Relaxed crystal structures

HgSbP (P3m1), relaxed in rev-vdW-DF2:
{"group": "P3m1", "cell": {"a": 3.874, "c": 5.762}, "sites": [["Hg", "1a", 0, 0, 0], ["Sb", "1b", "1/3", "2/3", 0.4052], ["P", "1c", "2/3", "1/3", 0.6547]]}

BaZnSbP (P4/nmm), relaxed in rev-vdW-DF2:
{"group": "P4/nmm", "origin": 2, "cell": {"a": 4.266, "c": 11.421}, "sites": [["Sb", "2a", 0.75, 0.25, 0], ["Zn", "2b", 0.75, 0.25, 0.5], ["Ba", "2c", 0.25, 0.25, 0.2509], ["P", "2c", 0.25, 0.25, 0.6193]]}

SnGeSbP (P4mm), relaxed in rev-vdW-DF2:
{"group": "P4mm", "cell": {"a": 3.941, "c": 6.251}, "sites": [["Sn", "1a", 0, 0, 0], ["Sb", "1a", 0, 0, 0.4721], ["Ge", "1b", 0.5, 0.5, 0.5647], ["P", "1b", 0.5, 0.5, 0.9483]]}

KLiZnSbP (P4/nmm), relaxed in rev-vdW-DF2:
{"group": "P4/nmm", "origin": 2, "cell": {"a": 4.386, "c": 11.329}, "sites": [["Sb", "2a", 0.75, 0.25, 0], ["Zn", "2b", 0.75, 0.25, 0.5], ["K", "2c", 0.25, 0.25, 0.2721], ["P", "2c", 0.25, 0.25, 0.6148], ["Li", "2c", 0.25, 0.25, 0.8343]]}

KLiMgSbP (P4/nmm), relaxed in rev-vdW-DF2:
{"group": "P4/nmm", "origin": 2, "cell": {"a": 4.499, "c": 11.475}, "sites": [["Sb", "2a", 0.75, 0.25, 0], ["Mg", "2b", 0.75, 0.25, 0.5], ["K", "2c", 0.25, 0.25, 0.2594], ["P", "2c", 0.25, 0.25, 0.6192], ["Li", "2c", 0.25, 0.25, 0.8359]]}

KMg2SbP (P4/nmm), relaxed in rev-vdW-DF2:
{"group": "P4/nmm", "origin": 2, "cell": {"a": 4.963, "c": 10.295}, "sites": [["Sb", "2a", 0.75, 0.25, 0], ["Mg", "2b", 0.75, 0.25, 0.5], ["K", "2c", 0.25, 0.25, 0.2489], ["P", "2c", 0.25, 0.25, 0.6029], ["Mg", "2c", 0.25, 0.25, 0.8513]]}

LiMg2SbP (Cmcm), relaxed in rev-vdW-DF2:
{"group": "Cmcm", "cell": {"a": 4.258, "b": 16.042, "c": 6.635}, "sites": [["Sb", "4a", 0, 0, 0], ["Mg", "8f", 0, 0.1735, 0.0187], ["P", "4c", 0, 0.7129, 0.25], ["Li", "4c", 0, 0.548, 0.25]]}

LiMg2SbP (Cmcm), relaxed in LDA:
{"group": "Cmcm", "cell": {"a": 4.191, "b": 15.829, "c": 6.509}, "sites": [["Sb", "4a", 0, 0, 0], ["Mg", "8f", 0, 0.1732, 0.0184], ["P", "4c", 0, 0.7122, 0.25], ["Li", "4c", 0, 0.5487, 0.25]]}

LiMg2SbP (P21), relaxed in rev-vdW-DF2:
{"group": "P2_1", "cell": {"a": 9.896, "b": 4.531, "c": 10.424, "beta": 112.3}, "sites": [["Li", "2a", 0.1914, 0, 0.4565], ["Li", "2a", 0.3018, 0.3081, 0.1567], ["Mg", "2a", 0.0724, 0.7103, 0.8996], ["Mg", "2a", 0.221, 0.4989, 0.6637], ["Mg", "2a", 0.4211, 0.957, 0.8863], ["Mg", "2a", 0.448, 0.8288, 0.3852], ["Sb", "2a", 0.0184, 0.4985, 0.3779], ["Sb", "2a", 0.1479, 0.7804, 0.1933], ["P", "2a", 0.3151, 0.4544, 0.9257], ["P", "2a", 0.4341, 0.8356, 0.6389]]}

LiMg2SbP (P3m1), relaxed in rev-vdW-DF2:
{"group": "P3m1", "cell": {"a": 4.279, "c": 7.147}, "sites": [["Li", "1a", 0, 0, 0], ["Sb", "1b", "1/3", "2/3", 0.2571], ["Mg", "1c", "2/3", "1/3", 0.4524], ["Mg", "1b", "1/3", "2/3", 0.7327], ["P", "1c", "2/3", "1/3", 0.8085]]}

LiMg2SbP (Immm), relaxed in rev-vdW-DF2:
{"group": "Immm", "cell": {"a": 4.317, "b": 16.054, "c": 6.66}, "sites": [["Sb", "4i", 0, 0, 0.2592], ["Mg", "8l", 0, 0.1749, 0.2265], ["P", "4h", 0, 0.2862, 0.5], ["Li", "2b", 0, 0.5, 0.5], ["Li", "2d", 0.5, 0, 0.5]]}

LiMg2SbP (Cm), relaxed in rev-vdW-DF2:
{"group": "Cm", "cell": {"a": 16.12, "b": 4.31, "c": 6.628, "beta": 90.34}, "sites": [["Li", "2a", 0, 0, 0], ["Li", "2a", 0.266, 0, 0.2566], ["Mg", "2a", 0.0053, 0, 0.5442], ["Mg", "2a", 0.3753, 0, 0.7652], ["Mg", "2a", 0.6406, 0, 0.04], ["Mg", "2a", 0.6492, 0, 0.4935], ["Sb", "2a", 0.8187, 0, 0.0118], ["Sb", "2a", 0.8275, 0, 0.4901], ["P", "2a", 0.1115, 0, 0.2668], ["P", "2a", 0.5353, 0, 0.7589]]}
